Relaxed structures from a DFT study of SiH2(NEt2)2 adsorbed on bare monoclinic HfO2(-111)

They can include metastable forms and reference structures, such as a clean host or a free molecule. Learned potentials proposed many of the starting structures, and made any amorphous part.

A slab (8 C, 22 H, 48 Hf, 2 N, 96 O and 1 Si atoms), relaxed in r2SCAN+rVV10 with the first 48 atoms held:
177
Lattice="14.5298 0 0 -5.9445 12.018 0 0 0 33" pbc="T T F"
O -1.796 4.735 5
O 5.469 4.735 5
O -4.769 10.744 5
O 2.496 10.744 5
O 6.371 1.006 5.448
O 13.636 1.006 5.448
O 3.399 7.015 5.448
O 10.664 7.015 5.448
O 1.062 4.22 5.553
O 8.327 4.22 5.553
O -1.91 10.229 5.553
O 5.355 10.229 5.553
O 4.386 2.418 5.949
O 11.651 2.418 5.949
Hf -0.927 3.218 5.904
Hf 6.338 3.218 5.904
O 1.414 8.427 5.949
O 8.679 8.427 5.949
Hf -3.899 9.227 5.904
Hf 3.366 9.227 5.904
O 2.533 0.818 6.135
O 9.798 0.818 6.135
O -0.439 6.827 6.135
O 6.826 6.827 6.135
Hf 4.563 0.286 6.16
Hf 11.828 0.286 6.16
Hf 1.591 6.295 6.16
Hf 8.855 6.295 6.16
Hf 2.466 2.927 6.445
Hf 9.731 2.927 6.445
Hf -2.313 5.989 6.425
Hf 4.952 5.989 6.425
Hf -0.506 8.936 6.445
Hf 6.759 8.936 6.445
Hf -5.285 11.998 6.425
Hf 1.98 11.998 6.425
O 3.114 4.87 6.943
O 10.379 4.87 6.943
O 0.142 10.879 6.943
O 7.407 10.879 6.943
O 0.626 2.193 7.154
O 7.891 2.193 7.154
O -2.346 8.202 7.154
O 4.918 8.202 7.154
O -1.346 4.339 7.492
O 5.919 4.339 7.492
O -4.319 10.348 7.492
O 2.946 10.348 7.492
O 4.694 0.624 8.14
O 11.961 0.609 8.127
O 1.721 6.615 8.123
O 8.98 6.61 8.128
O 2.851 2.797 8.504
O 10.108 2.811 8.497
O -0.133 8.82 8.493
O 7.133 8.804 8.494
O 0.34 0.117 8.734
O 7.593 0.116 8.741
O -2.646 6.123 8.729
O 4.623 6.115 8.741
Hf 2.796 4.965 9.04
Hf 10.044 4.976 9.03
Hf -0.194 10.999 9.034
Hf 7.073 10.986 9.028
O 0.885 4.247 9.188
O 8.136 4.251 9.206
O -2.096 10.256 9.181
O 5.176 10.253 9.181
Hf 0.892 2.079 9.269
Hf 8.158 2.081 9.285
Hf -2.086 8.086 9.268
Hf 5.178 8.08 9.271
Hf -1.075 4.744 9.489
Hf 6.165 4.717 9.526
Hf 3.213 10.748 9.494
Hf -4.05 10.751 9.494
O -1.071 2.573 9.573
O 6.197 2.564 9.606
O -4.051 8.577 9.575
O 3.223 8.578 9.578
Hf 11.558 1.843 9.733
Hf 8.579 7.849 9.728
Hf 1.315 7.852 9.72
Hf 4.295 1.848 9.792
O 9.73 0.686 10.028
O -0.52 6.707 10.032
O 2.463 0.699 10.071
O 6.742 6.685 10.056
O 4.223 4.005 10.307
O 11.499 4.015 10.271
O 1.257 10.023 10.274
O 8.511 10.023 10.262
O 12.621 0.199 10.639
O 2.363 6.223 10.617
O 9.646 6.21 10.638
O 5.324 0.183 10.66
O 1.141 2.466 11.275
O 8.483 2.502 11.268
O -1.814 8.496 11.273
O 5.473 8.501 11.272
O -0.794 4.617 11.61
O -3.815 10.61 11.594
O 3.488 10.615 11.608
O 6.438 4.619 11.709
O 11.248 1.952 11.82
O 0.99 7.96 11.819
O 8.258 7.975 11.81
O 3.993 1.955 11.929
Hf 2.112 0.813 12.33
Hf 9.39 0.831 12.32
Hf 11.902 3.89 12.314
Hf -0.835 6.846 12.34
Hf 6.426 6.836 12.322
Hf 1.652 9.893 12.325
Hf 8.885 9.905 12.312
Hf 4.582 3.922 12.468
Hf 12.743 0.525 12.607
O -2.697 6.018 12.565
O 4.511 6.034 12.567
Hf 2.493 6.547 12.578
Hf 9.818 6.583 12.593
O -5.704 12.01 12.625
O 1.579 11.984 12.648
Hf 5.457 0.415 12.659
O 2.642 4.417 12.721
Hf 0.722 3.598 12.85
O 6.979 10.411 12.838
Hf 8.134 3.682 12.882
O 10.032 4.447 12.896
Hf -2.268 9.582 12.869
Hf 5.031 9.605 12.863
O -0.281 10.364 12.852
O 6.241 2.443 13.086
O -1.249 2.603 13.23
O -4.229 8.614 13.229
O 3.042 8.605 13.221
O 0.698 5.821 13.336
O 8.031 5.873 13.294
O -2.338 11.727 13.304
O 4.996 11.816 13.313
O 8.983 2.096 13.743
O 1.589 2.074 13.758
O -1.382 8.072 13.778
O 5.895 8.076 13.766
H 5.184 1.256 14.694
H 7.205 3.696 14.741
Si 6.142 2.508 14.803
H 6.018 5.456 14.828
N 4.786 3.743 14.908
H 3.232 2.345 15.148
H 2.164 4.661 15.128
H 2.001 11.476 15.154
H 4.373 5.777 15.295
C 5.199 5.076 15.441
C 3.646 3.18 15.709
C 2.522 4.149 16.023
N 6.959 1.779 16.133
H 5.706 0.116 16.161
C 1.785 11.415 16.225
H 8.329 3.333 16.322
H 9.05 1.754 16.371
H 1.687 3.581 16.436
H 1.44 10.407 16.463
C 6.66 0.423 16.593
H 4.046 2.78 16.649
C 8.184 2.327 16.718
H 2.799 4.912 16.751
H 2.722 11.583 16.758
C 5.652 5.089 16.89
H 6.53 4.46 17.034
H 5.918 6.111 17.167
H 4.876 4.745 17.575
H 6.511 0.424 17.679
C 8.166 2.384 18.241
H 7.269 2.889 18.608
H 9.038 2.934 18.598
H 8.201 1.391 18.692

A slab (8 C, 22 H, 48 Hf, 2 N, 96 O and 1 Si atoms), relaxed in r2SCAN+rVV10 with the first 48 atoms held:
177
Lattice="14.5298 0 0 -5.9445 12.018 0 0 0 33" pbc="T T F"
O -1.796 4.735 5
O 5.469 4.735 5
O -4.769 10.744 5
O 2.496 10.744 5
O 6.371 1.006 5.448
O 13.636 1.006 5.448
O 3.399 7.015 5.448
O 10.664 7.015 5.448
O 1.062 4.22 5.553
O 8.327 4.22 5.553
O -1.91 10.229 5.553
O 5.355 10.229 5.553
O 4.386 2.418 5.949
O 11.651 2.418 5.949
Hf -0.927 3.218 5.904
Hf 6.338 3.218 5.904
O 1.414 8.427 5.949
O 8.679 8.427 5.949
Hf -3.899 9.227 5.904
Hf 3.366 9.227 5.904
O 2.533 0.818 6.135
O 9.798 0.818 6.135
O -0.439 6.827 6.135
O 6.826 6.827 6.135
Hf 4.563 0.286 6.16
Hf 11.828 0.286 6.16
Hf 1.591 6.295 6.16
Hf 8.855 6.295 6.16
Hf 2.466 2.927 6.445
Hf 9.731 2.927 6.445
Hf -2.313 5.989 6.425
Hf 4.952 5.989 6.425
Hf -0.506 8.936 6.445
Hf 6.759 8.936 6.445
Hf -5.285 11.998 6.425
Hf 1.98 11.998 6.425
O 3.114 4.87 6.943
O 10.379 4.87 6.943
O 0.142 10.879 6.943
O 7.407 10.879 6.943
O 0.626 2.193 7.154
O 7.891 2.193 7.154
O -2.346 8.202 7.154
O 4.918 8.202 7.154
O -1.346 4.339 7.492
O 5.919 4.339 7.492
O -4.319 10.348 7.492
O 2.946 10.348 7.492
O 4.685 0.624 8.143
O 11.961 0.611 8.127
O 1.722 6.618 8.12
O 8.971 6.603 8.13
O 2.848 2.79 8.505
O 10.108 2.808 8.496
O -0.141 8.818 8.496
O 7.132 8.797 8.495
O 0.346 0.117 8.74
O 7.602 0.117 8.73
O -2.647 6.121 8.727
O 4.624 6.114 8.738
Hf 2.802 4.957 9.045
Hf 10.04 4.975 9.029
Hf -0.204 11.017 9.049
Hf 7.074 10.984 9.029
O 0.884 4.248 9.19
O 8.138 4.247 9.227
O -2.098 10.252 9.202
O 5.177 10.259 9.171
Hf 0.903 2.081 9.269
Hf 8.153 2.078 9.267
Hf -2.088 8.083 9.264
Hf 5.176 8.076 9.266
Hf -1.073 4.746 9.486
Hf 6.146 4.702 9.531
Hf 3.214 10.749 9.484
Hf -4.05 10.751 9.497
O -1.068 2.575 9.577
O 6.201 2.562 9.577
O -4.061 8.58 9.553
O 3.229 8.58 9.579
Hf 11.566 1.847 9.728
Hf 8.581 7.847 9.729
Hf 1.312 7.852 9.713
Hf 4.311 1.845 9.825
O 9.72 0.699 10.041
O -0.52 6.706 10.032
O 2.467 0.705 10.098
O 6.739 6.663 10.074
O 4.219 4.004 10.305
O 11.498 4.016 10.27
O 1.272 10.021 10.262
O 8.502 10.018 10.267
O 12.619 0.203 10.639
O 2.356 6.23 10.608
O 9.664 6.218 10.639
O 5.342 0.195 10.66
O 1.145 2.476 11.274
O 8.426 2.487 11.281
O -1.867 8.445 11.279
O 5.499 8.52 11.253
O -0.813 4.626 11.612
O -3.826 10.594 11.588
O 3.502 10.627 11.603
O 6.42 4.537 11.724
O 11.232 1.952 11.817
O 0.978 7.965 11.821
O 8.263 7.963 11.815
O 4.07 1.969 11.975
Hf 2.116 0.831 12.336
Hf 9.4 0.815 12.298
Hf 11.889 3.89 12.314
Hf 6.426 6.837 12.309
Hf 1.658 9.897 12.309
Hf 8.886 9.901 12.315
Hf -0.851 6.841 12.351
O 4.513 6.066 12.535
O 0.253 0 12.625
Hf 12.75 0.533 12.605
Hf 4.57 3.96 12.567
O -2.713 5.993 12.648
Hf 2.482 6.554 12.567
Hf 9.801 6.562 12.599
O 1.581 11.998 12.572
Hf 5.472 0.387 12.749
O 2.617 4.435 12.685
Hf 0.715 3.616 12.841
O 9.979 4.416 12.828
Hf 5.043 9.616 12.839
O -0.304 10.348 12.755
O 6.986 10.431 12.839
Hf 8.094 3.635 12.857
Hf -2.286 9.573 12.855
O -1.26 2.602 13.22
O -4.239 8.606 13.238
O 3.069 8.596 13.181
O 0.685 5.827 13.342
O 8.009 5.838 13.297
O -2.352 11.711 13.278
O 4.995 11.824 13.313
O 6.115 2.595 13.544
O 8.945 2.095 13.746
O 5.942 8.102 13.734
O 1.583 2.094 13.758
O -1.375 8.088 13.782
H 1.195 10.247 14.737
H 6.272 5.371 14.761
H 7.878 0.852 14.911
H 3.952 1.849 14.913
N 4.579 4.112 14.92
N 5.835 0.479 15.08
Si 5.353 2.336 15.068
H 2.631 3.393 15.11
H 4.259 6.921 15.059
H 2.796 10.728 15.378
C 7.222 0.254 15.537
H 2.79 5.104 15.469
C 5.475 5.159 15.483
C 1.716 10.809 15.523
C 3.264 4.126 15.607
H -0.927 10.628 15.637
H -2.063 11.962 15.583
C 4.816 6.47 15.881
C -1.055 11.689 15.892
H 5.594 7.187 16.14
H 6.15 2.676 16.286
H 5.994 4.752 16.363
H 1.47 10.275 16.443
H 7.34 0.647 16.555
H 4.156 6.35 16.739
C 3.316 3.783 17.093
H 3.575 2.732 17.242
C -0.936 11.862 17.402
H 2.331 3.939 17.538
H 4.035 4.386 17.648
H 4.93 0.892 17.695
H 0.002 11.476 17.803
H -1.748 11.318 17.888

A slab (8 C, 22 H, 48 Hf, 2 N, 96 O and 1 Si atoms), relaxed in r2SCAN+rVV10 with the first 48 atoms held:
177
Lattice="14.5298 0 0 -5.9445 12.018 0 0 0 33" pbc="T T F"
O -1.796 4.735 5
O 5.469 4.735 5
O -4.769 10.744 5
O 2.496 10.744 5
O 6.371 1.006 5.448
O 13.636 1.006 5.448
O 3.399 7.015 5.448
O 10.664 7.015 5.448
O 1.062 4.22 5.553
O 8.327 4.22 5.553
O -1.91 10.229 5.553
O 5.355 10.229 5.553
O 4.386 2.418 5.949
O 11.651 2.418 5.949
Hf -0.927 3.218 5.904
Hf 6.338 3.218 5.904
O 1.414 8.427 5.949
O 8.679 8.427 5.949
Hf -3.899 9.227 5.904
Hf 3.366 9.227 5.904
O 2.533 0.818 6.135
O 9.798 0.818 6.135
O -0.439 6.827 6.135
O 6.826 6.827 6.135
Hf 4.563 0.286 6.16
Hf 11.828 0.286 6.16
Hf 1.591 6.295 6.16
Hf 8.855 6.295 6.16
Hf 2.466 2.927 6.445
Hf 9.731 2.927 6.445
Hf -2.313 5.989 6.425
Hf 4.952 5.989 6.425
Hf -0.506 8.936 6.445
Hf 6.759 8.936 6.445
Hf -5.285 11.998 6.425
Hf 1.98 11.998 6.425
O 3.114 4.87 6.943
O 10.379 4.87 6.943
O 0.142 10.879 6.943
O 7.407 10.879 6.943
O 0.626 2.193 7.154
O 7.891 2.193 7.154
O -2.346 8.202 7.154
O 4.918 8.202 7.154
O -1.346 4.339 7.492
O 5.919 4.339 7.492
O -4.319 10.348 7.492
O 2.946 10.348 7.492
O 4.694 0.618 8.131
O 11.953 0.602 8.133
O 1.701 6.606 8.121
O 8.975 6.608 8.132
O 2.833 2.795 8.504
O 10.114 2.808 8.498
O -0.138 8.819 8.492
O 7.134 8.805 8.498
O 0.337 0.111 8.739
O 7.6 0.117 8.73
O -2.649 6.119 8.732
O 4.624 6.122 8.731
Hf 2.797 4.97 9.045
Hf 10.041 4.973 9.034
Hf -0.193 11.001 9.029
Hf 7.077 10.986 9.035
O 0.887 4.239 9.25
O 8.141 4.244 9.216
O -2.094 10.256 9.187
O 5.181 10.258 9.196
Hf 0.881 2.082 9.298
Hf 8.162 2.079 9.275
Hf -2.085 8.082 9.267
Hf 5.175 8.082 9.271
O -1.088 2.577 9.546
Hf -1.087 4.734 9.495
Hf 6.158 4.719 9.527
Hf -4.057 10.727 9.473
Hf 3.215 10.755 9.495
O 6.207 2.56 9.58
O -4.052 8.572 9.57
O 3.221 8.595 9.559
Hf 11.557 1.838 9.744
Hf 8.572 7.839 9.744
Hf 1.32 7.861 9.716
Hf 4.305 1.873 9.757
O 2.472 0.675 10.041
O 9.726 0.695 10.043
O -0.531 6.702 10.041
O 6.74 6.682 10.06
O 4.234 4.004 10.273
O 11.492 4.012 10.29
O 1.26 10.032 10.265
O 8.516 10.012 10.279
O 5.354 0.208 10.643
O 9.647 6.209 10.643
O 2.397 6.271 10.587
O 12.647 0.208 10.652
O 1.035 2.346 11.331
O 8.454 2.486 11.283
O -1.817 8.506 11.274
O 5.449 8.481 11.276
O -0.811 4.603 11.633
O -3.806 10.62 11.594
O 3.494 10.626 11.616
O 6.4 4.589 11.681
O 3.945 1.946 11.847
O 11.243 1.94 11.838
O 0.982 7.969 11.805
O 8.244 7.95 11.832
Hf 2.146 0.713 12.202
Hf 9.4 0.82 12.347
Hf 11.864 3.877 12.345
Hf -0.864 6.849 12.325
Hf 6.398 6.808 12.325
Hf 1.64 9.898 12.317
Hf 8.889 9.883 12.335
Hf 4.561 3.874 12.498
O 2.556 4.391 12.497
Hf 5.494 0.513 12.613
Hf 12.766 0.516 12.626
O -2.724 5.996 12.607
O 4.501 5.994 12.581
Hf 2.49 6.54 12.56
Hf 9.777 6.528 12.607
O 1.58 12.003 12.6
O -5.668 11.986 12.719
O 6.979 10.395 12.826
Hf 7.995 3.577 12.872
Hf 0.693 3.67 12.878
O 9.962 4.394 12.862
Hf -2.231 9.601 12.875
Hf 5.024 9.592 12.865
O -0.265 10.396 12.864
O 6.062 2.5 13.186
O -4.224 8.604 13.218
O 3.037 8.608 13.211
O -1.249 2.592 13.264
O 0.678 5.847 13.289
O 7.976 5.81 13.294
O -2.283 11.771 13.272
O 5.012 11.816 13.329
O 1.792 2.03 13.74
O 8.881 2.063 13.78
O -1.373 8.083 13.773
O 5.874 8.055 13.769
H 2.52 5.549 14.724
H 1.402 3.905 14.833
H 6.464 4.825 14.77
N 3.887 3.984 14.92
H 4.213 6.09 14.954
Si 2.494 2.683 15.13
H 3.548 1.616 15.255
C 3.456 5.369 15.272
H 5.353 2.606 15.488
H -4.337 11.809 15.579
C 5.015 3.585 15.816
C 6.186 4.548 15.792
H 7.057 4.089 16.264
H 5.988 5.494 16.298
H 0.259 3.826 16.457
H 0.195 0.05 16.611
C -4.668 11.915 16.616
N 1.718 2.363 16.651
C 3.107 5.609 16.735
H 4.652 3.468 16.844
H 2.679 6.609 16.835
H -0.385 2.256 16.882
C 0.45 2.947 17.078
H 2.378 4.883 17.09
H -4.464 10.979 17.142
H 3.081 0.888 17.227
C 2.006 1.067 17.275
H 3.982 5.558 17.383
H 1.749 1.115 18.337
C 0.411 3.364 18.545
H -0.525 3.886 18.757
H 1.238 4.035 18.785
H 0.466 2.51 19.221

A slab (8 C, 22 H, 48 Hf, 2 N, 96 O and 1 Si atoms), relaxed in r2SCAN+rVV10 with the first 48 atoms held:
177
Lattice="14.5298 0 0 -5.9445 12.018 0 0 0 33" pbc="T T F"
O -1.796 4.735 5
O 5.469 4.735 5
O -4.769 10.744 5
O 2.496 10.744 5
O 6.371 1.006 5.448
O 13.636 1.006 5.448
O 3.399 7.015 5.448
O 10.664 7.015 5.448
O 1.062 4.22 5.553
O 8.327 4.22 5.553
O -1.91 10.229 5.553
O 5.355 10.229 5.553
O 4.386 2.418 5.949
O 11.651 2.418 5.949
Hf -0.927 3.218 5.904
Hf 6.338 3.218 5.904
O 1.414 8.427 5.949
O 8.679 8.427 5.949
Hf -3.899 9.227 5.904
Hf 3.366 9.227 5.904
O 2.533 0.818 6.135
O 9.798 0.818 6.135
O -0.439 6.827 6.135
O 6.826 6.827 6.135
Hf 4.563 0.286 6.16
Hf 11.828 0.286 6.16
Hf 1.591 6.295 6.16
Hf 8.855 6.295 6.16
Hf 2.466 2.927 6.445
Hf 9.731 2.927 6.445
Hf -2.313 5.989 6.425
Hf 4.952 5.989 6.425
Hf -0.506 8.936 6.445
Hf 6.759 8.936 6.445
Hf -5.285 11.998 6.425
Hf 1.98 11.998 6.425
O 3.114 4.87 6.943
O 10.379 4.87 6.943
O 0.142 10.879 6.943
O 7.407 10.879 6.943
O 0.626 2.193 7.154
O 7.891 2.193 7.154
O -2.346 8.202 7.154
O 4.918 8.202 7.154
O -1.346 4.339 7.492
O 5.919 4.339 7.492
O -4.319 10.348 7.492
O 2.946 10.348 7.492
O 4.706 0.615 8.131
O 11.947 0.61 8.134
O 1.717 6.617 8.132
O 8.994 6.63 8.122
O 2.857 2.801 8.5
O 10.11 2.799 8.499
O -0.123 8.82 8.498
O 7.131 8.821 8.499
O 0.347 0.118 8.733
O 7.597 0.117 8.742
O -2.66 6.14 8.734
O 4.625 6.124 8.732
Hf 2.779 4.978 9.026
Hf 10.063 4.965 9.042
Hf -0.184 10.981 9.028
Hf 7.073 11.008 9.025
O 8.136 4.243 9.145
O 0.891 4.236 9.185
O -2.095 10.26 9.157
O 5.173 10.263 9.202
Hf 0.874 2.111 9.308
Hf 8.17 2.085 9.273
Hf -2.073 8.081 9.295
Hf 5.17 8.091 9.273
O -1.076 2.567 9.539
Hf 6.197 4.746 9.502
Hf -1.109 4.752 9.487
Hf -4.051 10.733 9.464
Hf 3.215 10.754 9.505
O 6.207 2.564 9.615
O -4.038 8.572 9.633
O 3.214 8.587 9.591
Hf 4.309 1.855 9.723
Hf 8.57 7.839 9.725
Hf 11.563 1.876 9.774
Hf 1.302 7.844 9.754
O 2.463 0.692 10.035
O -0.52 6.712 10.044
O 6.734 6.712 10.046
O 9.719 0.704 10.067
O 4.23 4.014 10.279
O 11.512 4.016 10.272
O 1.251 10.03 10.288
O 8.536 10.033 10.269
O 12.651 0.215 10.638
O 2.386 6.206 10.639
O 9.517 6.159 10.623
O 5.321 0.179 10.654
O 8.51 2.565 11.27
O 5.453 8.494 11.284
O -1.724 8.579 11.276
O 1.109 2.411 11.371
O -0.692 4.551 11.501
O 6.459 4.617 11.624
O 3.484 10.636 11.631
O -3.742 10.681 11.607
O 3.949 1.94 11.828
O 1.001 7.974 11.842
O 8.265 7.968 11.832
O 11.268 1.972 11.868
Hf 2.14 0.763 12.162
O -2.77 6.117 12.164
Hf 9.431 0.859 12.338
Hf 4.586 3.892 12.326
Hf 6.434 6.834 12.341
Hf 1.642 9.908 12.329
Hf 8.913 9.904 12.306
Hf 11.967 3.978 12.449
Hf -0.85 6.77 12.425
O 7.521 0.038 12.55
Hf 12.762 0.519 12.604
Hf 5.517 0.551 12.6
O 4.559 5.993 12.629
Hf 2.559 6.562 12.592
Hf 9.811 6.556 12.562
O -5.632 11.987 12.7
O 7.011 10.396 12.841
Hf 8.058 3.648 12.861
Hf 0.539 3.763 12.937
O 2.69 4.362 12.915
Hf -2.197 9.591 12.86
Hf 5.042 9.611 12.87
O 10.039 4.473 12.967
O -0.259 10.455 12.962
O -1.138 2.421 13.205
O 6.006 2.589 13.228
O -4.2 8.649 13.217
O 3.052 8.634 13.243
O 7.977 5.816 13.313
O 0.81 5.879 13.332
O 5.004 11.818 13.342
O -2.294 11.886 13.408
O 8.869 2.1 13.772
O -1.421 8.061 13.815
O 5.9 8.084 13.778
O 1.637 1.983 13.924
H 3.234 0.407 15.012
H -0.234 4.199 15.046
H 1.585 4.141 15.229
Si 1.127 1.403 15.324
H 0.185 0.267 15.412
H 4.781 2.319 15.385
H -4.141 10.689 15.645
H -1.553 10.467 15.701
H 3.328 3.232 15.813
C 0.634 4.023 15.759
N 2.704 0.535 15.917
H 12.459 1.908 15.872
C 4.106 2.577 16.205
H 0.645 6.096 16.243
N 0.592 2.666 16.321
H 12.502 3.608 16.309
C -3.493 11.153 16.392
H -2.478 9.275 16.599
C -2.224 10.334 16.554
C 12.642 2.597 16.699
C 0.541 5.148 16.772
C 3.529 1.342 16.866
H 4.681 3.143 16.939
H 4.335 0.706 17.233
C -0.492 2.401 17.275
H -0.427 5.161 17.275
H -4.066 11.208 17.321
H 11.885 2.421 17.467
H 1.329 5.067 17.524
H -1.671 10.585 17.459
H -0.38 1.369 17.625
H 2.886 1.607 17.709
H -0.35 3.033 18.157

A slab (48 Hf and 96 O atoms), relaxed in r2SCAN+rVV10 with the first 48 atoms held:
144
Lattice="14.5298 0 0 -5.9445 12.018 0 0 0 26" pbc="T T F"
O -1.796 4.735 5
O 5.469 4.735 5
O -4.769 10.744 5
O 2.496 10.744 5
O 6.371 1.006 5.448
O 13.636 1.006 5.448
O 3.399 7.015 5.448
O 10.664 7.015 5.448
O 1.062 4.22 5.553
O 8.327 4.22 5.553
O -1.91 10.229 5.553
O 5.355 10.229 5.553
O 4.386 2.418 5.949
O 11.651 2.418 5.949
Hf -0.927 3.218 5.904
Hf 6.338 3.218 5.904
O 1.414 8.427 5.949
O 8.679 8.427 5.949
Hf -3.899 9.227 5.904
Hf 3.366 9.227 5.904
O 2.533 0.818 6.135
O 9.798 0.818 6.135
O -0.439 6.827 6.135
O 6.826 6.827 6.135
Hf 4.563 0.286 6.16
Hf 11.828 0.286 6.16
Hf 1.591 6.295 6.16
Hf 8.855 6.295 6.16
Hf 2.466 2.927 6.445
Hf 9.731 2.927 6.445
Hf -2.313 5.989 6.425
Hf 4.952 5.989 6.425
Hf -0.506 8.936 6.445
Hf 6.759 8.936 6.445
Hf -5.285 11.998 6.425
Hf 1.98 11.998 6.425
O 3.114 4.87 6.943
O 10.379 4.87 6.943
O 0.142 10.879 6.943
O 7.407 10.879 6.943
O 0.626 2.193 7.154
O 7.891 2.193 7.154
O -2.346 8.202 7.154
O 4.918 8.202 7.154
O -1.346 4.339 7.492
O 5.919 4.339 7.492
O -4.319 10.348 7.492
O 2.946 10.348 7.492
O 4.69 0.606 8.131
O 11.955 0.606 8.13
O 1.718 6.615 8.131
O 8.982 6.614 8.131
O 2.844 2.806 8.497
O 10.109 2.806 8.497
O -0.129 8.815 8.497
O 7.136 8.815 8.497
O 0.328 0.113 8.735
O 7.592 0.113 8.735
O -2.645 6.122 8.735
O 4.62 6.121 8.735
Hf 2.783 4.978 9.032
Hf 10.048 4.978 9.032
Hf -0.189 10.987 9.032
Hf 7.076 10.987 9.033
O 0.88 4.247 9.192
O 8.145 4.247 9.193
O -2.092 10.256 9.192
O 5.173 10.256 9.192
Hf 0.887 2.077 9.274
Hf 8.151 2.077 9.274
Hf -2.086 8.086 9.274
Hf 5.179 8.086 9.274
Hf -1.08 4.74 9.5
Hf 6.185 4.739 9.5
Hf -4.052 10.749 9.5
Hf 3.213 10.749 9.501
O -1.074 2.569 9.582
O 6.19 2.569 9.582
O -4.047 8.578 9.581
O 3.219 8.578 9.582
Hf 4.287 1.838 9.742
Hf 11.552 1.839 9.742
Hf 1.315 7.848 9.741
Hf 8.58 7.848 9.742
O 2.451 0.695 10.041
O 9.716 0.695 10.04
O -0.521 6.704 10.04
O 6.743 6.703 10.041
O 4.227 4.01 10.278
O 11.492 4.011 10.277
O 1.255 10.02 10.277
O 8.52 10.02 10.277
O 5.351 0.201 10.645
O 12.616 0.201 10.644
O 2.379 6.21 10.644
O 9.644 6.21 10.644
O 1.161 2.484 11.281
O 8.422 2.482 11.282
O -1.814 8.492 11.281
O 5.453 8.493 11.281
O -0.818 4.622 11.621
O 6.447 4.621 11.621
O -3.79 10.631 11.621
O 3.474 10.631 11.621
O 3.958 1.947 11.833
O 11.221 1.948 11.832
O 0.984 7.957 11.831
O 8.25 7.956 11.832
Hf 2.121 0.828 12.348
Hf 9.385 0.828 12.348
Hf 4.606 3.889 12.329
Hf 11.87 3.89 12.329
Hf -0.852 6.837 12.347
Hf 6.413 6.838 12.348
Hf 1.632 9.899 12.329
Hf 8.898 9.899 12.329
Hf 5.481 0.523 12.615
Hf 12.746 0.524 12.615
O -2.727 6.002 12.626
O 4.538 6.001 12.626
Hf 2.509 6.533 12.614
Hf 9.774 6.532 12.614
O -5.699 12.01 12.626
O 1.565 12.01 12.627
O 2.688 4.401 12.836
O 9.953 4.401 12.836
O -0.285 10.409 12.836
O 6.981 10.409 12.837
Hf 0.735 3.6 12.87
Hf 7.998 3.599 12.871
Hf -2.239 9.608 12.871
Hf 5.027 9.609 12.87
O -1.256 2.596 13.221
O 6.011 2.596 13.22
O -4.227 8.606 13.222
O 3.037 8.604 13.22
O 0.701 5.811 13.325
O 7.965 5.811 13.325
O -2.272 11.82 13.325
O 4.993 11.82 13.325
O 1.6 2.08 13.774
O 8.866 2.08 13.774
O -1.371 8.089 13.774
O 5.893 8.089 13.774

The free adsorbate (8 C, 22 H, 2 N and 1 Si atoms), relaxed in r2SCAN+rVV10:
33
pbc="F F F"
Si 0.121 -0.224 -1.327
H 1.054 0.497 -2.237
H -0.728 -1.177 -2.099
C 1.272 -0.519 2.169
C 1.845 -0.649 0.762
N 0.909 -1.232 -0.191
C 0.813 -2.684 -0.179
C 1.951 -3.383 -0.916
H 0.409 0.148 2.163
H 0.95 -1.488 2.555
H 2.018 -0.115 2.857
H 2.137 0.344 0.402
H 2.768 -1.243 0.787
H 0.775 -3.036 0.859
H -0.139 -2.97 -0.635
H 2.923 -3.109 -0.502
H 1.945 -3.106 -1.972
H 1.852 -4.468 -0.844
C -0.268 3.329 0.282
C -0.618 2.447 -0.912
N -0.759 1.04 -0.574
C -1.846 0.693 0.334
C -3.237 0.957 -0.231
H 0.642 2.972 0.769
H -1.067 3.343 1.025
H -0.105 4.358 -0.043
H -1.53 2.83 -1.39
H 0.172 2.527 -1.662
H -1.746 -0.37 0.577
H -1.731 1.224 1.288
H -3.404 2.02 -0.41
H -3.374 0.428 -1.176
H -4.003 0.617 0.469
